Relaxed structures from a DFT study of Ge on Si's site next to interstitial C in Si (Fd-3m)

They can include metastable forms, forms that only their symmetry keeps from distorting, and reference structures, such as a clean host or a free molecule. Many lattices were held, and may come from another functional. Learned potentials proposed many of the starting structures, and made any amorphous part.

A supercell with the defect (1 C, 1 Ge and 215 Si atoms, charge -1, net moment 1 μB), relaxed in r2SCAN:
217
Lattice="16.3327 0 0 0 0 16.3327 0 -16.3327 0" pbc="T T T"
Si 11.71 -15.788 0.421
Si 14.134 -1.883 0.434
Si 0.655 -15.667 0.679
Si 6.134 -15.655 0.68
Si 8.937 -13.024 0.7
Si 14.275 -12.951 0.677
Si 3.399 -12.933 0.684
Si 0.678 -10.211 0.684
Si 6.144 -10.228 0.689
Si 11.572 -10.22 0.685
Si 3.386 -7.472 0.688
Si 8.849 -7.484 0.682
Si 14.287 -7.478 0.682
Si 6.126 -4.762 0.681
Si 0.617 -4.7 0.672
Si 11.585 -4.738 0.674
Si 3.393 -2.039 0.683
Si 8.867 -2.024 0.67
C 12.919 -0.677 0.964
Si 10.391 -14.474 2
Si 4.771 -14.292 2.04
Si 2.035 -11.575 2.049
Si 7.535 -11.617 2.023
Si 12.933 -11.582 2.046
Si 10.209 -8.853 2.04
Si 4.766 -8.848 2.038
Si 15.65 -8.844 2.041
Si 2.003 -6.083 2.027
Si 7.492 -6.119 2.046
Si 12.921 -6.117 2.041
Si 4.762 -3.4 2.04
Si 10.238 -3.368 2.048
Ge 15.494 -3.246 1.986
Si 2.034 -0.671 2.044
Si 7.499 -0.682 2.04
Si 15.62 -14.32 2.053
Si 12.726 -0.476 2.705
Si 8.898 -15.683 3.394
Si 3.403 -15.648 3.4
Si 11.601 -12.987 3.396
Si 0.662 -12.945 3.4
Si 6.145 -12.939 3.395
Si 3.404 -10.21 3.401
Si 8.856 -10.229 3.396
Si 14.291 -10.211 3.402
Si 0.673 -7.472 3.397
Si 6.127 -7.487 3.401
Si 11.565 -7.486 3.4
Si 3.39 -4.756 3.398
Si 8.862 -4.745 3.396
Si 14.254 -4.745 3.411
Si 0.659 -2.007 3.411
Si 6.129 -2.04 3.399
Si 14.386 -15.557 3.643
Si 11.469 -2.133 3.644
Si 7.519 -14.306 4.739
Si 10.228 -11.601 4.739
Si 2.04 -14.291 4.765
Si 4.777 -11.572 4.753
Si 15.65 -11.568 4.77
Si 7.492 -8.858 4.753
Si 2.042 -8.838 4.754
Si 12.931 -8.845 4.759
Si 4.757 -6.124 4.755
Si 10.208 -6.122 4.764
Si 15.642 -6.105 4.752
Si 2.024 -3.39 4.751
Si 7.484 -3.401 4.767
Si 4.766 -0.678 4.758
Si 12.942 -14.227 4.88
Si 12.93 -3.462 4.866
Si 10.136 -0.693 4.882
Si 15.713 -0.683 4.869
Si 6.137 -15.652 6.111
Si 3.408 -12.926 6.114
Si 8.855 -12.936 6.117
Si 0.684 -10.202 6.117
Si 6.128 -10.21 6.121
Si 11.572 -10.219 6.109
Si 3.403 -7.485 6.122
Si 8.844 -7.49 6.116
Si 14.289 -7.478 6.119
Si 0.677 -4.758 6.121
Si 6.119 -4.767 6.118
Si 3.397 -2.037 6.117
Si 11.563 -15.651 6.165
Si 0.722 -15.639 6.186
Si 14.301 -12.875 6.199
Si 11.554 -4.806 6.186
Si 8.786 -2.055 6.2
Si 14.295 -2.049 6.169
Si 4.774 -14.288 7.469
Si 10.2 -14.285 7.506
Si 15.664 -14.276 7.513
Si 2.048 -11.563 7.477
Si 7.491 -11.572 7.477
Si 12.926 -11.531 7.521
Si 10.209 -8.856 7.469
Si 4.765 -8.848 7.483
Si 15.654 -8.839 7.475
Si 12.93 -6.152 7.516
Si 2.041 -6.122 7.48
Si 7.48 -6.131 7.479
Si 4.757 -3.402 7.476
Si 10.191 -3.416 7.515
Si 15.661 -3.412 7.508
Si 2.071 -0.679 7.514
Si 7.446 -0.677 7.524
Si 12.928 -0.681 7.512
Si 3.427 -15.647 8.849
Si 6.125 -12.928 8.839
Si 3.404 -10.207 8.847
Si 8.846 -10.207 8.839
Si 0.682 -7.486 8.842
Si 6.123 -7.489 8.848
Si 3.404 -4.765 8.842
Si 8.832 -15.649 8.859
Si 14.295 -15.647 8.858
Si 0.695 -12.916 8.855
Si 11.564 -12.918 8.857
Si 14.293 -10.181 8.857
Si 11.563 -7.51 8.852
Si 8.831 -4.78 8.86
Si 14.293 -4.776 8.859
Si 0.692 -2.044 8.856
Si 6.095 -2.045 8.86
Si 11.561 -2.048 8.861
Si 2.063 -14.282 10.2
Si 7.474 -14.285 10.213
Si 12.93 -14.282 10.207
Si 4.767 -11.569 10.207
Si 10.202 -11.558 10.211
Si 15.66 -11.549 10.2
Si 7.486 -8.85 10.208
Si 2.042 -8.845 10.206
Si 12.93 -8.843 10.213
Si 4.762 -6.125 10.208
Si 10.2 -6.147 10.204
Si 15.657 -6.135 10.213
Si 2.052 -3.406 10.211
Si 7.466 -3.409 10.204
Si 12.931 -3.409 10.211
Si 4.758 -0.677 10.214
Si 10.2 -0.678 10.21
Si 15.66 -0.68 10.207
Si 0.7 -15.645 11.549
Si 14.297 -12.91 11.549
Si 6.106 -15.649 11.566
Si 11.566 -15.648 11.563
Si 3.41 -12.928 11.577
Si 8.838 -12.921 11.564
Si 0.683 -10.203 11.576
Si 6.125 -10.21 11.572
Si 11.565 -10.192 11.564
Si 3.401 -7.486 11.571
Si 8.842 -7.495 11.58
Si 14.292 -7.499 11.568
Si 0.687 -4.77 11.564
Si 6.118 -4.768 11.578
Si 11.563 -4.784 11.552
Si 3.414 -2.043 11.567
Si 8.826 -2.046 11.552
Si 14.293 -2.041 11.564
Si 4.763 -14.289 12.944
Si 10.201 -14.281 12.912
Si 15.67 -14.272 12.888
Si 2.045 -11.566 12.935
Si 7.484 -11.569 12.938
Si 12.934 -11.543 12.901
Si 10.205 -8.851 12.945
Si 4.763 -8.847 12.93
Si 15.653 -8.849 12.94
Si 2.041 -6.126 12.935
Si 7.482 -6.129 12.937
Si 12.927 -6.147 12.907
Si 4.763 -3.404 12.94
Si 10.191 -3.419 12.888
Si 15.66 -3.407 12.912
Si 2.063 -0.674 12.905
Si 7.459 -0.682 12.903
Si 12.931 -0.676 12.916
Si 8.807 -15.647 14.235
Si 14.316 -15.623 14.235
Si 11.564 -12.89 14.237
Si 14.293 -4.795 14.241
Si 11.542 -2.065 14.231
Si 0.712 -2.041 14.242
Si 3.397 -15.653 14.3
Si 0.68 -12.932 14.289
Si 6.131 -12.933 14.306
Si 3.405 -10.206 14.298
Si 8.847 -10.219 14.308
Si 14.29 -10.213 14.298
Si 0.679 -7.484 14.3
Si 6.121 -7.491 14.298
Si 11.568 -7.483 14.299
Si 3.398 -4.765 14.299
Si 8.848 -4.763 14.288
Si 6.126 -2.042 14.297
Si 10.155 -0.691 15.546
Si 12.945 -14.232 15.55
Si 15.644 -6.115 15.645
Si 2.033 -3.393 15.645
Si 12.916 -3.444 15.554
Si 15.698 -0.663 15.558
Si 2.028 -14.295 15.664
Si 7.503 -14.296 15.653
Si 4.765 -11.57 15.658
Si 10.214 -11.587 15.657
Si 15.649 -11.582 15.662
Si 2.04 -8.846 15.657
Si 7.486 -8.85 15.658
Si 12.929 -8.848 15.658
Si 4.761 -6.125 15.657
Si 10.211 -6.111 15.661
Si 7.498 -3.4 15.659
Si 4.763 -0.681 15.657

A supercell with the defect (1 C, 1 Ge and 63 Si atoms, charge -1, net moment 1 μB), relaxed in r2SCAN:
65
Lattice="10.8884 0 0 0 0 10.8885 0 -10.8885 0" pbc="T T T"
Si 0.831 -10.343 0.43
Si 3.252 -1.883 0.443
Si 6.111 -10.215 0.685
Si 8.899 -7.552 0.715
Si 3.392 -7.49 0.685
Si 0.693 -4.746 0.683
Si 6.094 -4.726 0.679
Si 8.858 -2.02 0.675
C 2.035 -0.681 0.956
Si 10.37 -9.015 1.988
Si 4.74 -8.865 2.048
Si 2.035 -6.126 2.045
Si 7.491 -6.124 2.022
Si 10.231 -3.368 2.047
Ge 4.625 -3.269 1.975
Si 7.489 -0.67 2.04
Si 1.807 -0.447 2.688
Si 8.887 -10.225 3.388
Si 0.703 -7.545 3.382
Si 6.118 -7.486 3.386
Si 3.373 -4.752 3.405
Si 8.852 -4.757 3.382
Si 6.109 -2.014 3.397
Si 3.495 -10.117 3.623
Si 0.571 -2.12 3.628
Si 7.509 -8.844 4.725
Si 10.216 -6.152 4.717
Si 4.76 -6.109 4.743
Si 7.468 -3.401 4.737
Si 2.047 -3.449 4.837
Si 4.822 -0.685 4.843
Si 2.048 -8.793 4.855
Si 10.129 -0.687 4.87
Si 6.164 -10.186 6.134
Si 8.846 -7.483 6.107
Si 0.658 -4.808 6.128
Si 6.122 -4.764 6.115
Si 0.667 -10.203 6.157
Si 3.408 -7.435 6.156
Si 8.774 -2.058 6.162
Si 3.408 -2.046 6.157
Si 4.79 -8.815 7.461
Si 10.192 -8.829 7.494
Si 2.038 -6.11 7.488
Si 7.487 -6.124 7.481
Si 4.776 -3.413 7.495
Si 10.177 -3.433 7.458
Si 2.041 -0.674 7.496
Si 7.466 -0.669 7.495
Si 3.432 -10.173 8.805
Si 8.806 -10.202 8.828
Si 0.662 -7.446 8.831
Si 3.403 -4.79 8.834
Si 0.647 -2.076 8.795
Si 6.145 -2.05 8.838
Si 6.133 -7.483 8.861
Si 8.842 -4.777 8.864
Si 2.064 -8.78 10.126
Si 2.026 -3.437 10.128
Si 4.81 -0.655 10.136
Si 10.165 -0.689 10.116
Si 7.486 -8.843 10.227
Si 4.766 -6.125 10.215
Si 10.203 -6.125 10.235
Si 7.495 -3.397 10.214

A supercell with the defect (1 C, 1 Ge and 63 Si atoms, charge -1, net moment 1 μB), relaxed in HSE06:
65
Lattice="10.8884 0 0 0 0 10.8885 0 -10.8885 0" pbc="T T T"
Si 0.829 -10.345 0.422
Si 3.244 -1.876 0.448
Si 6.111 -10.215 0.684
Si 8.9 -7.553 0.715
Si 3.392 -7.49 0.684
Si 0.692 -4.747 0.683
Si 6.094 -4.728 0.678
Si 8.858 -2.021 0.675
C 2.025 -0.68 0.966
Si 10.373 -9.02 1.986
Si 4.74 -8.865 2.048
Si 2.035 -6.127 2.044
Si 7.492 -6.124 2.022
Si 10.233 -3.367 2.047
Ge 4.622 -3.267 1.973
Si 7.49 -0.67 2.039
Si 1.805 -0.442 2.696
Si 8.889 -10.226 3.387
Si 0.703 -7.548 3.38
Si 6.119 -7.486 3.386
Si 3.373 -4.753 3.406
Si 8.854 -4.757 3.381
Si 6.11 -2.014 3.397
Si 3.498 -10.116 3.627
Si 0.572 -2.121 3.632
Si 7.51 -8.845 4.723
Si 10.217 -6.153 4.715
Si 4.76 -6.109 4.744
Si 7.469 -3.401 4.736
Si 2.047 -3.45 4.839
Si 4.824 -0.686 4.845
Si 2.049 -8.792 4.855
Si 10.13 -0.688 4.87
Si 6.166 -10.186 6.134
Si 8.846 -7.483 6.105
Si 0.658 -4.81 6.127
Si 6.123 -4.764 6.114
Si 0.669 -10.204 6.155
Si 3.408 -7.433 6.158
Si 8.773 -2.058 6.163
Si 3.408 -2.046 6.157
Si 4.79 -8.815 7.46
Si 10.194 -8.829 7.492
Si 2.037 -6.108 7.489
Si 7.488 -6.124 7.479
Si 4.776 -3.412 7.495
Si 10.177 -3.433 7.456
Si 2.041 -0.674 7.498
Si 7.465 -0.67 7.496
Si 3.432 -10.173 8.807
Si 8.805 -10.2 8.825
Si 0.662 -7.445 8.83
Si 3.404 -4.789 8.835
Si 0.646 -2.076 8.795
Si 6.143 -2.049 8.84
Si 6.133 -7.483 8.859
Si 8.842 -4.777 8.862
Si 2.063 -8.779 10.125
Si 2.026 -3.435 10.129
Si 4.807 -0.656 10.138
Si 10.162 -0.69 10.112
Si 7.487 -8.843 10.225
Si 4.767 -6.126 10.214
Si 10.203 -6.125 10.234
Si 7.495 -3.398 10.213

A supercell with the defect (1 C, 1 Ge and 63 Si atoms, charge -1, net moment 1 μB), relaxed in PBEsol:
65
Lattice="10.8884 0 0 0 0 10.8885 0 -10.8885 0" pbc="T T T"
Si 0.83 -10.344 0.411
Si 3.263 -1.887 0.448
Si 6.115 -10.214 0.685
Si 8.911 -7.568 0.728
Si 3.393 -7.485 0.688
Si 0.692 -4.75 0.687
Si 6.099 -4.728 0.678
Si 8.854 -2.02 0.675
C 2.041 -0.676 0.958
Si 10.392 -9.04 1.997
Si 4.743 -8.863 2.042
Si 2.034 -6.126 2.049
Si 7.496 -6.128 2.019
Si 10.227 -3.369 2.042
Ge 4.628 -3.274 1.969
Si 7.489 -0.669 2.041
Si 1.775 -0.415 2.693
Si 8.885 -10.225 3.391
Si 0.707 -7.553 3.384
Si 6.117 -7.485 3.384
Si 3.376 -4.751 3.404
Si 8.852 -4.757 3.38
Si 6.11 -2.02 3.393
Si 3.501 -10.109 3.623
Si 0.553 -2.118 3.629
Si 7.508 -8.84 4.72
Si 10.217 -6.153 4.708
Si 4.76 -6.108 4.743
Si 7.467 -3.404 4.735
Si 2.051 -3.441 4.831
Si 4.821 -0.694 4.84
Si 2.048 -8.792 4.862
Si 10.118 -0.685 4.882
Si 6.16 -10.182 6.125
Si 8.846 -7.48 6.104
Si 0.654 -4.804 6.118
Si 6.122 -4.765 6.115
Si 0.667 -10.205 6.158
Si 3.409 -7.432 6.16
Si 8.763 -2.063 6.17
Si 3.404 -2.043 6.161
Si 4.791 -8.814 7.461
Si 10.192 -8.827 7.491
Si 2.036 -6.102 7.484
Si 7.488 -6.124 7.48
Si 4.775 -3.413 7.494
Si 10.176 -3.435 7.458
Si 2.039 -0.67 7.502
Si 7.455 -0.665 7.492
Si 3.432 -10.172 8.81
Si 8.802 -10.2 8.822
Si 0.656 -7.441 8.828
Si 3.405 -4.79 8.836
Si 0.65 -2.08 8.796
Si 6.144 -2.055 8.839
Si 6.138 -7.487 8.862
Si 8.845 -4.781 8.867
Si 2.068 -8.768 10.124
Si 2.027 -3.44 10.135
Si 4.817 -0.652 10.137
Si 10.158 -0.696 10.109
Si 7.493 -8.843 10.23
Si 4.771 -6.127 10.214
Si 10.2 -6.13 10.242
Si 7.498 -3.399 10.212

A supercell with the defect (1 C, 1 Ge and 63 Si atoms, charge -1, net moment 1 μB), relaxed in RPBE:
65
Lattice="10.8884 0 0 0 0 10.8885 0 -10.8885 0" pbc="T T T"
Si 0.823 -10.337 0.419
Si 3.257 -1.884 0.447
Si 6.114 -10.214 0.684
Si 8.908 -7.563 0.725
Si 3.394 -7.487 0.686
Si 0.693 -4.75 0.685
Si 6.102 -4.732 0.676
Si 8.856 -2.021 0.675
C 2.034 -0.674 0.963
Si 10.384 -9.029 1.995
Si 4.742 -8.864 2.043
Si 2.034 -6.128 2.047
Si 7.496 -6.128 2.019
Si 10.229 -3.37 2.043
Ge 4.628 -3.273 1.971
Si 7.49 -0.669 2.04
Si 1.772 -0.411 2.7
Si 8.887 -10.225 3.389
Si 0.706 -7.55 3.383
Si 6.118 -7.486 3.383
Si 3.373 -4.755 3.408
Si 8.853 -4.758 3.38
Si 6.114 -2.016 3.398
Si 3.502 -10.112 3.624
Si 0.559 -2.121 3.629
Si 7.509 -8.842 4.72
Si 10.217 -6.153 4.711
Si 4.762 -6.111 4.743
Si 7.47 -3.405 4.737
Si 2.05 -3.445 4.834
Si 4.822 -0.692 4.842
Si 2.049 -8.792 4.858
Si 10.121 -0.687 4.877
Si 6.161 -10.183 6.127
Si 8.846 -7.482 6.104
Si 0.655 -4.806 6.122
Si 6.123 -4.766 6.114
Si 0.668 -10.205 6.156
Si 3.41 -7.433 6.158
Si 8.767 -2.061 6.168
Si 3.405 -2.044 6.159
Si 4.791 -8.814 7.46
Si 10.192 -8.829 7.49
Si 2.037 -6.104 7.486
Si 7.488 -6.125 7.48
Si 4.775 -3.414 7.494
Si 10.177 -3.434 7.458
Si 2.039 -0.672 7.5
Si 7.458 -0.666 7.494
Si 3.432 -10.172 8.807
Si 8.802 -10.199 8.823
Si 0.658 -7.442 8.827
Si 3.405 -4.789 8.836
Si 0.648 -2.077 8.797
Si 6.144 -2.054 8.839
Si 6.137 -7.486 8.861
Si 8.845 -4.78 8.865
Si 2.066 -8.771 10.124
Si 2.026 -3.439 10.133
Si 4.813 -0.653 10.136
Si 10.158 -0.692 10.111
Si 7.491 -8.842 10.229
Si 4.77 -6.128 10.214
Si 10.2 -6.129 10.24
Si 7.498 -3.399 10.212
